IrHgTe4 (P2/m)

IrHgTe4 was derived from IrAuS4 (P2/m; itself a constructed crystal) by replacing Au by Hg, then replacing S by Te.

We optimised the atoms and lattice with plane-wave PBEsol in our DFT code, keeping the symmetry. We then ran the hybrid HSE06 (our DFT code) on the result. For comparison we relaxed it with the machine-learned potential SevenNet-0.

Computing times, on virtual CPUs of a shared AMD EPYC server
Method | k-points | One run
PBEsol (our DFT code) | 8×9×5 | 80 s on 1 CPU
v2-sregTM (VASP) | 8×9×5 | not given
r2SCAN (VASP) | 8×9×5 | not given
HSE06 (our DFT code) | 7×7×4 | 2.1 min on 4 CPUs
SevenNet-0 | n/a | under 1 s on 1 CPU
One run is the wall time to compute the 6-atom cell from scratch, at fixed geometry with those k-points, plus any analysis of its bands, orbitals and charges, which differs between methods.

HSE06 tends to make a metal's bands too wide and its moments too large, so a GGA is often nearer to measurement. The density of states is a broadened average over interpolated bands, and can be 20% or more from the value at the Fermi level itself.

Property | Method and value
Formation energy (eV/atom) | PBEsol gives −0.146, SevenNet-0 gives −0.200
Volume per atom (Å³) | PBEsol gives 26.45, SevenNet-0 gives 29.63
Bulk modulus (GPa) | PBEsol gives 43
Density of states at E_F (states/eV per atom) | PBEsol gives 0.47, HSE06 gives 0.34
Shear modulus (GPa) | PBEsol gives 23
Debye temperature from elasticity (K) | PBEsol gives 173
Highest phonon at Γ (cm⁻¹) | PBEsol gives 180, SevenNet-0 gives 137

It has no band gap in PBEsol. It has none in HSE06 either.

At 0 K, PBEsol finds no imaginary vibration at the zone centre, though SevenNet-0 finds a vibration that is very soft or unstable.

The crystal is monoclinic (P2/m). Its primitive cell in fractional coordinates:
a, b, c = 5.184, 4.073, 7.528 Å; α, β, γ = 90°, 92.96°, 90°
Te 0.2714 0 0.3778
Te 0.7286 0 0.6222
Te 0.2685 0.5 0.8058
Te 0.7315 0.5 0.1942
Ir 0 0.5 0.5
Hg 0 0 0